Relaxed structures from a DFT study of the aqueous cleavage of the Ge-N bond of Ge(OH)3-NH2 (a cluster model of the oxidised surface of a nitride of Ge) by acid hydrolysis with H3O⁺; 3 further explicit waters

They can include metastable forms and fragments. Learned potentials proposed many of the starting structures.

The reactants' complex (1 Ge, 14 H, 1 N and 7 O atoms, charge +1, singlet), relaxed in B3LYP-D4 in a continuum of water:
23
pbc="F F F"
O -0.714 -0.73 2
Ge -1.77 0.095 0.875
O -1.318 1.69 0.3
O -3.334 0.137 1.682
N -1.916 -1.04 -0.693
O 0.759 -1.175 -1.514
O 0.824 1.546 -1.323
O 2.686 1.438 0.717
O 1.755 -1.082 1.015
H 0.213 -0.871 1.656
H -0.533 1.682 -0.318
H -3.979 0.715 1.24
H -2.525 -0.621 -1.408
H -0.963 -1.183 -1.112
H 1.228 -1.318 -0.656
H 1.17 -1.769 -2.161
H 0.841 0.595 -1.595
H -2.303 -1.961 -0.451
H 0.854 2.069 -2.139
H 2.405 2.026 1.435
H 2.069 1.628 -0.027
H 2.192 -0.188 1.003
H 2.36 -1.683 1.475

The products' complex (1 Ge, 14 H, 1 N and 7 O atoms, charge +1, singlet), relaxed in B3LYP-D4 in a continuum of water:
23
pbc="F F F"
O 0.402 2.073 0.471
Ge 1.716 1.183 -0.314
O 2.339 -0.109 0.767
O 2.963 2.357 -0.772
N -2.377 0.286 -0.991
O 1.319 0.407 -1.843
O -1.35 0.324 1.635
O -0.406 -1.669 -1.454
O 0.244 -1.856 1.186
H -0.227 1.476 0.95
H 2.64 0.24 1.624
H 3.115 3.027 -0.086
H -1.759 -0.481 -1.336
H -2.149 1.16 -1.478
H -2.192 0.394 0.03
H 0.415 -2.646 1.72
H 0.712 -0.371 -1.743
H -1.72 0.453 2.521
H -0.857 -0.532 1.653
H -0.366 -2.471 -1.995
H -3.361 0.053 -1.154
H 1.095 -1.36 1.135
H -0.196 -1.938 -0.526

An intermediate (1 Ge, 14 H, 1 N and 7 O atoms, charge +1, singlet), relaxed in B3LYP-D4 in a continuum of water:
23
pbc="F F F"
O 1.514 -1.411 1.417
Ge 0.156 -0.244 1.422
O -1.348 -0.633 0.553
O 0.263 1.269 2.373
N -0.579 -1.17 3.057
O -0.662 2.482 -1.174
O 1.176 -0.854 -2.329
O 0.992 0.719 -0.165
O -1.453 0.05 -2.151
H 2.193 -1.2 0.757
H 1.81 -0.603 -3.019
H 0.693 1.989 1.886
H -1.453 -0.735 3.372
H 0.08 -1.136 3.841
H -1.103 1.769 -1.693
H -1.369 -0.367 -0.396
H -0.29 3.09 -1.831
H -0.606 -0.35 -2.444
H 1.345 -1.794 -2.153
H 0.424 1.479 -0.516
H -0.781 -2.157 2.868
H -2.144 -0.316 -2.724
H 1.142 0.123 -0.952

An intermediate (1 Ge, 14 H, 1 N and 7 O atoms, charge +1, singlet), relaxed in B3LYP-D4 in a continuum of water:
23
pbc="F F F"
O -0.345 -0.639 1.523
Ge -0.765 0.87 0.577
O -1.813 2.129 1.32
O -0.479 0.901 -1.221
N -2.5 -0.115 0.094
O 1.244 -2.002 -0.059
O 2.813 -0.001 0.024
O -0.098 -1.623 -2.199
O 0.89 1.624 1.022
H 0.312 -0.427 2.208
H 2.184 0.664 0.423
H 0.358 1.353 -1.419
H -2.308 -0.997 -0.392
H -3.047 -0.339 0.93
H 0.765 -1.939 -0.972
H -1.28 2.814 1.755
H 0.568 -1.637 0.601
H 1.968 -1.256 -0.058
H 3.545 -0.088 0.654
H -0.291 -0.674 -1.99
H -3.093 0.45 -0.521
H 0.968 2.547 0.733
H 0.401 -1.616 -3.031
